Relaxed structures from a DFT study of Al on Si's site at the Si core of the basal 30° Shockley partial in SiC (P63mc)

They can include metastable forms and reference structures, such as a clean host or a free molecule. Learned potentials proposed many of the starting structures, and made any amorphous part.

The defect in the dipole's cell (AlC448Si447, net moment 1 μB), relaxed in r2SCAN:
896
Lattice="19.1785 -20.1684 -0.681 18.2296 20.1684 0.7312 0 0 12.3107" pbc="T T T"
C 20.711 -0.311 0.016
Si 11.869 0.265 0.047
Si 17.146 0.311 0.034
Si 20.816 -2.201 0.134
C 15.396 -0.33 0.089
C 17.271 -17.957 0.19
Si 20.835 -17.333 0.194
C 20.887 -15.442 0.248
C 20.895 -5.353 0.241
Si 19.104 -4.729 0.229
C 19.05 -2.833 0.159
C 24.413 -2.8 0.174
Si 15.491 -2.219 0.194
Si 26.2 -2.174 0.213
C 15.553 -15.434 0.285
Si 19.114 -14.809 0.259
C 19.141 -12.913 0.29
C 24.502 -12.928 0.312
Si 15.587 -12.287 0.325
Si 20.926 -12.29 0.29
C 15.593 -10.403 0.325
C 20.932 -10.399 0.301
Si 17.37 -9.771 0.301
Si 22.714 -9.764 0.321
C 17.362 -7.879 0.284
C 22.705 -7.862 0.315
Si 15.583 -7.26 0.299
Si 20.918 -7.245 0.282
C 15.562 -5.375 0.272
C 26.273 -5.315 0.346
Si 13.782 -4.755 0.312
Si 24.47 -4.701 0.272
C 13.742 -2.862 0.276
Si 10.25 -2.318 0.337
C 13.807 -12.901 0.364
C 10.257 -10.39 0.428
C 26.288 -10.405 0.381
Si 12.037 -9.773 0.376
Si 28.071 -9.767 0.449
C 12.033 -7.892 0.357
Si 10.253 -7.285 0.418
Si 26.283 -7.218 0.385
C 10.25 -5.413 0.422
C 28.066 -7.857 0.473
Si 8.479 -4.784 0.496
Si 29.901 -4.696 0.526
C 8.487 -2.906 0.535
C 29.976 -2.836 0.523
C 31.679 -5.36 0.593
Si 4.998 -2.221 0.65
Si 8.667 0.248 0.592
C 3.221 -2.845 0.665
Si 31.739 -2.209 0.676
C 5.074 -0.328 0.748
C 31.869 -0.301 0.832
Si 3.325 0.312 0.776
Si 35.42 0.319 0.836
Si 30.142 0.358 0.917
C 3.425 2.202 0.872
Si 7.05 2.787 0.937
C 8.848 2.114 0.989
C 30.213 2.257 1.018
Si 33.742 2.845 0.96
C 7.09 4.684 0.995
Si 5.303 5.338 0.963
Si 7.112 7.86 1.038
Si 28.494 2.967 1.15
Si 10.698 5.297 1.121
Si 32.021 5.378 1.069
C 10.69 7.211 1.123
C 28.487 4.82 1.167
Si 26.708 5.423 1.246
C 26.709 7.298 1.235
Si 12.472 7.854 1.205
Si 28.488 7.907 1.174
C 12.465 9.753 1.214
Si 24.926 10.4 1.229
C 24.929 12.281 1.224
Si 12.474 12.922 1.246
C 24.993 2.259 1.326
C 12.498 4.683 1.259
C 23.181 4.755 1.327
Si 16.077 5.35 1.329
Si 21.402 5.375 1.346
C 16.053 7.245 1.284
C 21.384 7.265 1.311
Si 17.828 7.877 1.305
Si 23.153 7.898 1.286
C 17.819 9.765 1.292
C 23.15 9.777 1.267
Si 14.249 10.389 1.261
Si 19.596 10.4 1.293
C 14.256 12.287 1.28
C 19.605 12.292 1.299
Si 17.828 12.915 1.307
Si 23.159 12.909 1.27
C 17.855 14.804 1.338
C 23.175 14.792 1.3
Si 16.082 15.437 1.336
Si 21.41 15.431 1.336
C 14.341 2.189 1.424
C 19.706 2.216 1.432
Si 12.524 2.786 1.355
Si 17.917 2.837 1.43
Si 23.216 2.869 1.379
C 17.866 4.726 1.36
C 16.135 17.333 1.397
Si 17.923 17.962 1.415
C 23.351 -0.297 1.537
Si 19.807 0.32 1.539
Si 25.075 0.366 1.461
C 18.003 19.859 1.494
C 18.06 -0.322 1.577
Si 14.453 0.298 1.602
C 19.931 -17.959 1.719
Si 18.168 -17.329 1.737
C 16.393 -2.846 1.733
C 21.725 -2.822 1.696
Si 18.149 -2.21 1.687
Si 23.498 -2.189 1.691
C 12.664 -0.352 1.695
C 18.216 -15.439 1.792
Si 16.448 -14.805 1.823
Si 21.793 -14.815 1.796
C 21.819 -12.917 1.827
Si 18.253 -12.289 1.834
Si 23.607 -12.294 1.849
C 18.26 -10.401 1.839
Si 20.039 -9.768 1.837
C 14.694 -7.88 1.847
C 20.03 -7.872 1.823
Si 18.248 -7.253 1.816
C 18.225 -5.364 1.78
C 23.579 -5.335 1.816
Si 16.441 -4.739 1.793
Si 21.781 -4.719 1.774
C 27.1 -2.759 1.785
Si 12.828 -2.234 1.808
C 16.471 -12.912 1.854
Si 12.925 -12.273 1.914
C 12.927 -10.397 1.907
C 23.609 -10.398 1.867
Si 14.703 -9.77 1.867
Si 25.394 -9.761 1.911
C 25.386 -7.851 1.916
Si 12.914 -7.265 1.883
Si 23.598 -7.232 1.858
C 12.894 -5.379 1.867
Si 11.114 -4.758 1.944
Si 27.172 -4.653 1.891
Si 9.364 -9.773 1.976
C 9.362 -7.898 1.962
Si 7.589 -7.275 2.022
Si 28.965 -7.212 2.03
C 7.598 -5.4 2.045
C 28.973 -5.305 2.044
C 11.067 -2.832 1.951
Si 5.839 -4.75 2.105
Si 7.665 -2.259 2.117
Al 29.024 -2.19 2.133
Si 32.58 -4.723 2.156
C 5.877 -2.856 2.163
C 32.631 -2.826 2.222
Si 2.348 -2.209 2.215
C 7.827 -0.367 2.195
Si 34.427 -2.205 2.262
C 2.42 -0.314 2.292
Si 0.667 0.318 2.314
Si 6.025 0.287 2.276
C 34.518 -0.307 2.362
C 29.243 -0.211 2.44
Si 32.758 0.325 2.397
C 6.126 2.174 2.444
Si 4.344 2.82 2.428
Si 27.622 0.557 2.506
C 32.846 2.219 2.494
C 4.395 4.713 2.486
Si 9.781 2.727 2.619
Si 31.1 2.869 2.566
C 9.792 4.645 2.625
C 31.127 4.756 2.614
Si 8.001 5.309 2.558
C 8.008 7.221 2.583
C 27.599 2.373 2.707
Si 29.372 5.42 2.696
C 29.376 7.296 2.704
Si 9.793 7.85 2.651
C 9.787 9.754 2.677
Si 11.568 10.395 2.744
Si 25.834 2.932 2.837
C 25.823 4.798 2.804
Si 13.395 5.33 2.8
Si 24.049 5.403 2.85
C 13.376 7.23 2.76
C 24.042 7.285 2.824
Si 15.154 7.866 2.811
Si 20.493 7.886 2.848
Si 25.816 7.906 2.78
C 15.145 9.758 2.806
C 20.486 9.771 2.83
C 25.815 9.778 2.76
Si 16.925 10.395 2.829
Si 22.262 10.403 2.811
C 11.568 12.301 2.769
C 16.933 12.29 2.842
C 22.268 12.291 2.811
Si 15.153 12.915 2.829
Si 20.495 12.915 2.839
C 11.608 2.135 2.897
C 22.355 2.231 2.937
C 15.192 4.713 2.868
C 20.527 4.736 2.897
Si 18.744 5.362 2.892
C 18.721 7.255 2.851
C 15.181 14.807 2.86
C 20.518 14.801 2.869
Si 18.75 15.436 2.886
C 18.797 17.33 2.944
C 26.046 -0.25 3.019
C 17.038 2.206 2.978
Si 15.239 2.824 2.952
Si 20.574 2.848 2.957
C 15.405 -0.334 3.133
C 20.7 -0.312 3.097
Si 17.15 0.31 3.091
Si 22.445 0.335 3.055
C 19.048 -2.834 3.24
Si 20.812 -2.201 3.216
C 17.27 -17.956 3.267
Si 20.837 -17.333 3.269
C 20.888 -15.443 3.325
Si 19.114 -14.809 3.336
C 15.563 -5.376 3.346
C 20.894 -5.354 3.321
Si 19.103 -4.729 3.308
C 13.743 -2.867 3.333
C 24.427 -2.788 3.272
Si 15.491 -2.222 3.259
Si 26.224 -2.147 3.27
Si 11.793 0.255 3.296
C 15.553 -15.433 3.361
C 13.807 -12.901 3.442
C 19.141 -12.914 3.367
C 24.5 -12.924 3.39
Si 15.587 -12.286 3.401
Si 20.926 -12.29 3.367
C 15.593 -10.403 3.399
C 20.932 -10.399 3.379
Si 17.37 -9.772 3.378
Si 22.714 -9.764 3.399
C 12.033 -7.892 3.434
C 17.362 -7.879 3.36
C 22.704 -7.863 3.393
Si 15.583 -7.261 3.376
Si 20.918 -7.245 3.361
C 26.277 -5.306 3.431
Si 13.783 -4.757 3.384
Si 24.476 -4.692 3.355
C 10.257 -10.389 3.506
C 26.288 -10.404 3.459
Si 12.037 -9.773 3.452
Si 28.071 -9.766 3.525
C 28.066 -7.855 3.549
Si 10.253 -7.286 3.486
Si 26.284 -7.213 3.465
C 10.248 -5.416 3.492
Si 8.476 -4.79 3.585
Si 29.901 -4.679 3.628
C 8.475 -2.917 3.646
Si 10.229 -2.316 3.598
C 31.676 -5.354 3.671
C 3.221 -2.844 3.736
Si 5 -2.221 3.719
C 29.987 -2.815 3.758
Si 31.745 -2.198 3.782
C 5.083 -0.327 3.791
Si 3.329 0.312 3.833
Si 8.594 0.263 3.841
C 31.85 -0.29 3.925
Si 35.421 0.32 3.912
C 3.428 2.202 3.947
Si 30.1 0.378 4
Si 7.036 2.803 4.022
Si 33.741 2.846 4.037
Si 5.3 5.343 4.041
C 8.813 2.138 4.085
C 30.207 2.261 4.114
C 7.082 4.695 4.074
Si 32.021 5.379 4.147
Si 7.112 7.86 4.116
C 10.219 -0.506 4.16
Si 28.478 2.939 4.238
C 28.483 4.807 4.246
Si 10.7 5.297 4.196
C 10.691 7.211 4.199
C 12.504 4.688 4.33
Si 26.709 5.421 4.324
C 26.709 7.297 4.312
Si 12.473 7.853 4.282
Si 28.487 7.909 4.252
C 12.465 9.753 4.292
C 23.15 9.778 4.345
Si 14.249 10.39 4.338
Si 24.926 10.401 4.306
C 24.93 12.282 4.3
Si 12.472 12.925 4.322
Si 23.159 12.91 4.346
C 24.993 2.263 4.4
Si 12.537 2.796 4.426
C 17.864 4.725 4.439
C 23.18 4.756 4.404
Si 16.076 5.348 4.407
Si 21.402 5.375 4.423
C 16.052 7.245 4.362
C 21.383 7.266 4.389
Si 17.827 7.876 4.383
Si 23.152 7.899 4.364
C 17.818 9.765 4.37
Si 19.596 10.4 4.371
C 14.254 12.289 4.358
C 19.604 12.292 4.378
Si 17.828 12.915 4.385
C 17.855 14.804 4.416
C 23.175 14.792 4.373
Si 16.082 15.438 4.414
Si 21.41 15.432 4.411
Si 25.099 0.37 4.522
C 14.358 2.191 4.496
C 19.704 2.215 4.512
Si 17.915 2.835 4.508
Si 23.218 2.869 4.455
C 16.135 17.334 4.474
Si 17.922 17.963 4.492
C 23.357 -0.289 4.599
Si 19.797 0.32 4.619
C 18.002 19.859 4.572
C 18.042 -0.32 4.658
Si 14.538 0.297 4.664
C 19.934 -17.96 4.796
Si 18.168 -17.33 4.814
C 16.382 -2.842 4.812
C 21.726 -2.821 4.775
Si 18.142 -2.21 4.766
Si 23.496 -2.178 4.768
C 12.848 -0.367 4.752
C 18.216 -15.44 4.87
Si 16.448 -14.805 4.901
Si 21.79 -14.812 4.874
C 16.471 -12.911 4.932
C 21.817 -12.914 4.905
Si 18.252 -12.289 4.911
Si 23.606 -12.294 4.927
C 18.259 -10.401 4.917
C 23.609 -10.398 4.945
Si 14.708 -9.776 4.944
Si 20.039 -9.768 4.915
C 14.705 -7.893 4.924
C 20.029 -7.872 4.901
Si 18.246 -7.253 4.894
Si 23.597 -7.232 4.935
C 12.928 -5.418 4.945
C 18.221 -5.364 4.858
C 23.579 -5.337 4.893
Si 16.436 -4.737 4.871
Si 21.782 -4.718 4.852
C 27.2 -2.734 4.889
Si 12.874 -2.261 4.882
Si 12.925 -12.272 4.992
C 12.928 -10.395 4.984
Si 25.394 -9.761 4.989
C 9.365 -7.89 5.041
C 25.386 -7.85 4.994
Si 12.93 -7.285 4.961
Si 11.154 -4.837 5.018
Si 27.19 -4.662 4.974
C 11.168 -3.008 5.02
Si 9.366 -9.77 5.054
Si 7.588 -7.277 5.102
Si 28.964 -7.224 5.107
C 7.59 -5.405 5.125
C 28.972 -5.325 5.125
Si 5.829 -4.756 5.183
Si 32.585 -4.72 5.231
C 5.844 -2.87 5.242
Si 7.602 -2.251 5.199
Si 29.044 -2.158 5.214
C 32.656 -2.824 5.307
Si 2.355 -2.209 5.292
Si 34.439 -2.202 5.343
C 7.615 -0.358 5.295
C 2.438 -0.313 5.368
C 34.525 -0.305 5.436
Si 0.675 0.317 5.391
Si 5.929 0.303 5.367
C 29.162 -0.257 5.507
Si 32.77 0.331 5.465
C 6.101 2.188 5.524
Si 4.334 2.831 5.508
C 32.849 2.223 5.571
Si 31.101 2.873 5.643
C 4.388 4.72 5.564
Si 8.003 5.31 5.635
Si 9.8 2.74 5.687
C 9.797 4.652 5.701
C 31.128 4.759 5.693
C 8.008 7.221 5.661
Si 9.793 7.849 5.728
C 27.589 2.373 5.782
Si 29.374 5.424 5.767
C 13.374 7.228 5.838
C 29.377 7.299 5.779
C 9.787 9.754 5.754
C 25.816 9.78 5.837
Si 11.569 10.394 5.821
C 11.569 12.3 5.847
C 10.245 -0.515 5.9
Si 25.835 2.931 5.908
C 15.19 4.712 5.949
C 25.821 4.799 5.882
Si 13.393 5.326 5.88
Si 24.049 5.403 5.927
C 18.722 7.255 5.929
C 24.042 7.286 5.901
Si 15.153 7.866 5.888
Si 20.493 7.886 5.926
Si 25.817 7.907 5.857
C 15.144 9.758 5.884
C 20.487 9.771 5.908
Si 16.925 10.394 5.906
Si 22.262 10.404 5.888
C 16.933 12.29 5.919
C 22.269 12.292 5.889
Si 15.153 12.916 5.906
Si 20.496 12.916 5.917
C 15.182 14.806 5.938
C 20.52 14.803 5.947
C 11.639 2.154 5.956
C 22.359 2.23 6.015
Si 15.236 2.823 6.032
Si 20.577 2.848 6.035
C 20.528 4.736 5.974
Si 18.745 5.361 5.969
Si 18.751 15.437 5.964
C 18.8 17.331 6.021
C 25.949 -0.285 6.06
Si 22.454 0.335 6.125
Si 27.593 0.552 6.139
C 17.036 2.206 6.06
C 15.396 -0.33 6.244
C 20.706 -0.312 6.172
Si 11.869 0.265 6.203
Si 17.146 0.311 6.19
C 17.271 -17.956 6.345
Si 20.835 -17.333 6.349
C 19.049 -2.834 6.316
C 24.43 -2.801 6.341
Si 15.491 -2.219 6.35
Si 20.813 -2.201 6.292
Si 26.212 -2.146 6.348
C 15.553 -15.433 6.44
C 20.887 -15.442 6.403
Si 19.114 -14.809 6.414
C 19.141 -12.913 6.445
Si 20.926 -12.29 6.445
C 17.361 -7.879 6.439
Si 20.918 -7.245 6.438
C 15.562 -5.375 6.427
C 20.894 -5.354 6.397
Si 19.104 -4.729 6.385
Si 24.473 -4.699 6.431
C 13.742 -2.862 6.432
C 13.806 -12.901 6.521
C 24.502 -12.928 6.468
Si 15.586 -12.287 6.48
C 15.593 -10.403 6.48
C 20.932 -10.399 6.456
C 26.288 -10.405 6.537
Si 12.037 -9.773 6.532
Si 17.37 -9.772 6.457
Si 22.714 -9.764 6.477
C 12.033 -7.892 6.512
C 22.704 -7.863 6.47
Si 15.582 -7.26 6.454
Si 26.284 -7.213 6.543
C 26.279 -5.301 6.509
Si 13.782 -4.755 6.467
Si 10.25 -2.318 6.493
C 10.257 -10.39 6.584
Si 28.071 -9.769 6.603
C 28.066 -7.858 6.628
Si 10.253 -7.285 6.573
C 10.25 -5.413 6.577
C 31.673 -5.348 6.747
Si 8.479 -4.784 6.651
Si 29.893 -4.696 6.692
C 8.487 -2.906 6.691
Si 8.667 0.248 6.747
C 3.221 -2.845 6.82
C 29.94 -2.797 6.766
Si 4.999 -2.221 6.805
Si 31.757 -2.195 6.841
C 5.074 -0.327 6.903
Si 3.325 0.312 6.931
C 31.881 -0.296 6.988
Si 35.421 0.321 6.989
C 3.425 2.202 7.027
Si 30.146 0.346 7.058
C 8.848 2.114 7.144
Si 7.05 2.787 7.092
Si 33.742 2.846 7.115
C 7.09 4.684 7.15
Si 5.303 5.338 7.118
C 30.204 2.246 7.18
Si 32.02 5.379 7.226
Si 7.112 7.86 7.194
Si 28.484 2.973 7.3
C 28.49 4.828 7.321
Si 10.698 5.297 7.277
C 10.69 7.211 7.277
Si 28.488 7.906 7.33
C 12.498 4.683 7.414
Si 26.71 5.423 7.4
C 16.053 7.246 7.439
C 26.708 7.298 7.39
Si 12.473 7.854 7.36
Si 23.153 7.898 7.442
C 12.465 9.753 7.369
C 17.819 9.765 7.448
C 23.15 9.777 7.423
Si 14.248 10.391 7.416
Si 19.596 10.4 7.448
Si 24.926 10.4 7.385
C 14.253 12.291 7.435
C 24.929 12.281 7.379
Si 12.471 12.925 7.399
Si 23.159 12.909 7.426
C 24.999 2.252 7.48
Si 12.524 2.786 7.51
Si 23.223 2.866 7.534
C 17.866 4.726 7.516
C 23.183 4.753 7.482
Si 16.077 5.35 7.484
Si 21.403 5.373 7.501
C 21.384 7.265 7.467
Si 17.828 7.877 7.461
C 19.604 12.292 7.455
Si 17.828 12.915 7.463
C 17.855 14.804 7.493
C 23.175 14.792 7.456
Si 16.083 15.438 7.491
Si 21.411 15.431 7.491
Si 25.075 0.351 7.605
C 14.341 2.189 7.579
C 19.707 2.216 7.589
Si 17.918 2.837 7.586
C 16.14 17.334 7.555
Si 17.926 17.963 7.571
C 18.003 19.859 7.648
C 18.061 -0.322 7.734
C 23.345 -0.298 7.691
Si 19.808 0.321 7.696
Si 18.148 -2.211 7.843
Si 23.501 -2.186 7.846
Si 14.453 0.298 7.757
C 19.932 -17.959 7.874
Si 18.168 -17.329 7.893
C 18.216 -15.439 7.947
C 18.224 -5.365 7.936
Si 16.44 -4.739 7.948
Si 21.781 -4.72 7.929
C 16.392 -2.846 7.888
C 21.728 -2.823 7.851
C 12.664 -0.352 7.85
Si 16.448 -14.805 7.978
Si 21.793 -14.816 7.951
C 16.472 -12.912 8.01
C 21.819 -12.917 7.982
Si 18.253 -12.29 7.989
Si 23.607 -12.295 8.004
C 18.26 -10.402 7.994
C 23.609 -10.398 8.022
Si 14.703 -9.77 8.022
Si 20.039 -9.768 7.992
C 14.694 -7.88 8.002
C 20.029 -7.872 7.978
Si 12.913 -7.265 8.039
Si 18.247 -7.253 7.971
Si 23.597 -7.233 8.013
C 12.894 -5.379 8.023
C 23.579 -5.336 7.972
C 27.204 -2.721 7.968
Si 12.828 -2.234 7.963
Si 12.925 -12.273 8.07
C 12.927 -10.396 8.062
Si 9.364 -9.774 8.131
Si 25.394 -9.762 8.066
C 9.363 -7.899 8.118
C 25.386 -7.851 8.071
Si 11.114 -4.758 8.099
Si 27.191 -4.659 8.053
C 11.067 -2.832 8.106
Si 7.59 -7.276 8.178
Si 28.964 -7.226 8.184
C 7.598 -5.4 8.201
C 28.974 -5.321 8.199
Si 5.839 -4.75 8.26
Si 32.582 -4.722 8.311
C 5.877 -2.856 8.318
Si 7.665 -2.259 8.272
Si 29.054 -2.164 8.292
C 32.637 -2.825 8.38
Si 2.35 -2.209 8.37
Si 34.436 -2.203 8.419
C 7.827 -0.367 8.35
C 2.42 -0.314 8.447
Si 6.025 0.287 8.432
C 34.523 -0.306 8.518
Si 0.667 0.318 8.47
Si 27.639 0.549 8.512
C 29.275 -0.291 8.603
Si 32.766 0.327 8.552
C 6.125 2.174 8.599
C 32.848 2.219 8.649
Si 4.344 2.819 8.584
C 4.395 4.712 8.641
Si 31.099 2.864 8.718
Si 8.001 5.309 8.713
C 8.008 7.22 8.738
Si 9.781 2.727 8.774
C 9.792 4.645 8.78
C 31.127 4.752 8.77
Si 9.793 7.849 8.806
C 9.787 9.753 8.832
C 27.621 2.368 8.866
Si 29.373 5.419 8.851
C 13.376 7.23 8.915
C 29.377 7.296 8.861
Si 25.817 7.905 8.935
C 25.816 9.777 8.916
Si 11.569 10.393 8.898
C 11.569 12.3 8.924
Si 25.853 2.92 8.986
C 15.192 4.713 9.024
C 25.828 4.792 8.958
Si 13.395 5.329 8.955
Si 18.745 5.361 9.048
Si 24.054 5.398 9.004
C 18.722 7.255 9.007
C 24.044 7.282 8.979
Si 15.154 7.866 8.966
Si 20.493 7.885 9.003
C 15.144 9.759 8.961
C 20.486 9.77 8.986
Si 16.925 10.395 8.984
Si 22.262 10.403 8.966
C 16.933 12.291 8.997
C 22.269 12.29 8.967
Si 15.152 12.916 8.984
Si 20.496 12.915 8.994
C 15.18 14.808 9.015
C 20.518 14.801 9.025
Si 18.751 15.436 9.042
C 11.607 2.135 9.052
C 17.038 2.206 9.134
C 22.359 2.229 9.093
Si 15.239 2.824 9.107
Si 20.577 2.848 9.113
C 20.528 4.736 9.052
C 18.8 17.33 9.099
C 26.061 -0.248 9.165
Si 17.151 0.311 9.247
Si 22.452 0.335 9.211
C 15.405 -0.334 9.289
C 20.705 -0.312 9.256
C 17.272 -17.957 9.422
Si 20.837 -17.334 9.425
C 19.048 -2.834 9.395
C 24.445 -2.789 9.416
Si 15.491 -2.222 9.415
Si 20.813 -2.201 9.369
Si 26.238 -2.13 9.44
C 15.554 -15.433 9.517
C 20.888 -15.443 9.48
Si 19.115 -14.809 9.491
C 19.141 -12.914 9.523
C 24.499 -12.925 9.545
Si 20.926 -12.29 9.523
C 20.931 -10.399 9.534
Si 17.37 -9.772 9.534
C 17.362 -7.879 9.515
C 22.704 -7.865 9.547
Si 15.583 -7.261 9.531
Si 20.917 -7.246 9.516
C 15.563 -5.376 9.502
C 20.893 -5.355 9.475
Si 13.783 -4.757 9.54
Si 19.103 -4.729 9.463
Si 24.478 -4.694 9.507
C 13.742 -2.867 9.489
Si 11.792 0.255 9.451
C 13.807 -12.901 9.597
Si 15.587 -12.287 9.556
C 15.593 -10.403 9.555
C 26.287 -10.407 9.614
Si 12.037 -9.773 9.608
Si 22.714 -9.765 9.554
C 12.033 -7.892 9.589
Si 10.253 -7.286 9.641
Si 26.284 -7.216 9.619
C 10.248 -5.416 9.648
C 26.28 -5.303 9.583
C 10.257 -10.389 9.662
Si 28.071 -9.77 9.68
C 28.065 -7.86 9.704
Si 8.476 -4.79 9.74
C 31.673 -5.351 9.826
Si 29.892 -4.703 9.773
C 8.475 -2.917 9.801
C 29.934 -2.805 9.827
Si 10.229 -2.316 9.753
C 3.222 -2.844 9.892
Si 5 -2.221 9.874
Si 31.751 -2.196 9.926
C 5.083 -0.327 9.947
Si 3.329 0.312 9.988
Si 8.594 0.263 9.996
C 31.866 -0.296 10.083
Si 35.423 0.32 10.069
Si 30.119 0.351 10.146
C 3.428 2.202 10.102
C 8.813 2.138 10.24
Si 7.036 2.803 10.177
Si 33.743 2.846 10.192
C 7.082 4.694 10.229
Si 5.3 5.342 10.197
C 10.219 -0.507 10.315
C 30.212 2.24 10.264
Si 32.022 5.379 10.301
Si 7.111 7.859 10.271
Si 28.489 2.93 10.381
C 28.487 4.801 10.405
Si 10.7 5.297 10.351
C 10.691 7.211 10.354
Si 12.473 7.853 10.437
Si 28.487 7.907 10.408
C 12.465 9.752 10.447
C 12.504 4.688 10.485
Si 26.713 5.416 10.478
C 16.052 7.244 10.517
C 21.385 7.265 10.544
C 26.71 7.294 10.468
Si 17.827 7.876 10.538
Si 23.154 7.898 10.519
C 17.818 9.765 10.525
C 23.15 9.776 10.5
Si 14.248 10.39 10.493
Si 19.596 10.399 10.526
Si 24.926 10.401 10.461
C 14.254 12.29 10.513
C 19.604 12.292 10.533
C 24.93 12.282 10.456
Si 12.472 12.923 10.479
Si 17.828 12.915 10.541
Si 23.159 12.91 10.501
C 23.175 14.792 10.529
C 25.002 2.263 10.555
Si 12.537 2.796 10.581
Si 23.223 2.867 10.609
C 17.865 4.725 10.594
C 23.183 4.754 10.559
Si 16.076 5.348 10.562
Si 21.404 5.374 10.578
C 17.855 14.804 10.571
Si 16.083 15.438 10.569
Si 21.411 15.431 10.567
C 16.14 17.333 10.629
Si 17.926 17.963 10.648
Si 25.12 0.376 10.668
C 14.358 2.191 10.651
C 19.704 2.215 10.666
Si 17.915 2.835 10.664
C 18.004 19.859 10.728
C 18.043 -0.32 10.814
C 23.376 -0.291 10.759
Si 14.537 0.298 10.819
Si 19.799 0.319 10.775
C 21.728 -2.82 10.923
Si 18.142 -2.209 10.921
Si 23.5 -2.183 10.917
C 12.848 -0.367 10.907
C 19.934 -17.961 10.951
Si 18.169 -17.33 10.971
C 18.217 -15.44 11.025
Si 21.79 -14.812 11.03
Si 18.246 -7.253 11.049
C 18.221 -5.364 11.014
C 23.579 -5.338 11.044
Si 16.436 -4.737 11.026
Si 21.782 -4.718 11.005
C 16.382 -2.842 10.967
Si 12.874 -2.261 11.037
Si 16.448 -14.805 11.056
C 16.471 -12.911 11.087
C 21.817 -12.915 11.06
Si 12.926 -12.273 11.147
Si 18.253 -12.29 11.067
Si 23.606 -12.295 11.083
C 12.928 -10.396 11.14
C 18.259 -10.401 11.072
C 23.609 -10.399 11.1
Si 14.708 -9.776 11.1
Si 20.039 -9.768 11.07
Si 25.393 -9.763 11.143
C 14.705 -7.893 11.08
C 20.029 -7.872 11.056
C 25.386 -7.854 11.146
Si 12.93 -7.285 11.116
Si 23.597 -7.234 11.088
C 12.928 -5.418 11.1
Si 27.187 -4.668 11.132
C 27.192 -2.736 11.051
Si 9.366 -9.77 11.209
C 9.365 -7.89 11.196
Si 11.154 -4.837 11.173
C 11.168 -3.008 11.176
Si 7.588 -7.277 11.257
Si 28.963 -7.228 11.261
C 7.59 -5.405 11.281
C 28.97 -5.332 11.273
Si 5.829 -4.756 11.339
Si 32.585 -4.724 11.39
C 5.844 -2.87 11.398
C 32.653 -2.828 11.45
Si 7.602 -2.251 11.354
Si 2.356 -2.209 11.448
Si 29.037 -2.18 11.371
Si 34.438 -2.204 11.493
C 7.615 -0.358 11.451
C 2.439 -0.313 11.524
Si 0.675 0.317 11.547
Si 5.929 0.303 11.523
C 34.527 -0.307 11.594
Si 32.773 0.327 11.626
C 29.171 -0.273 11.652
C 6.101 2.188 11.679
C 32.852 2.22 11.726
Si 4.333 2.831 11.664
C 4.388 4.72 11.719
Si 9.8 2.74 11.842
Si 31.106 2.871 11.793
C 31.13 4.757 11.845
Si 8.003 5.31 11.79
C 8.008 7.221 11.816
C 27.596 2.354 11.945
C 9.797 4.652 11.857
Si 29.375 5.421 11.922
C 29.377 7.296 11.936
Si 9.793 7.849 11.884
C 9.787 9.754 11.91
C 25.825 4.794 12.038
Si 13.393 5.326 12.036
C 13.374 7.228 11.994
Si 15.153 7.865 12.043
Si 25.818 7.906 12.012
C 15.144 9.757 12.038
C 25.817 9.779 11.993
Si 11.57 10.392 11.976
Si 22.262 10.404 12.043
C 11.57 12.298 12.002
C 22.269 12.292 12.044
C 10.245 -0.515 12.055
C 11.638 2.154 12.111
Si 25.833 2.928 12.068
C 15.19 4.712 12.104
C 20.529 4.736 12.129
Si 18.745 5.361 12.124
Si 24.051 5.401 12.082
C 18.722 7.255 12.084
C 24.043 7.284 12.057
Si 20.493 7.886 12.08
C 20.487 9.771 12.063
Si 16.925 10.394 12.062
C 16.933 12.29 12.074
Si 15.153 12.914 12.062
Si 20.496 12.916 12.072
C 15.182 14.805 12.092
C 20.52 14.802 12.102
Si 18.751 15.436 12.119
Si 27.617 0.538 12.17
C 17.036 2.206 12.215
C 22.36 2.23 12.169
Si 15.235 2.823 12.187
Si 20.577 2.847 12.189
C 18.801 17.331 12.177
C 25.985 -0.283 12.253
Si 22.46 0.335 12.28
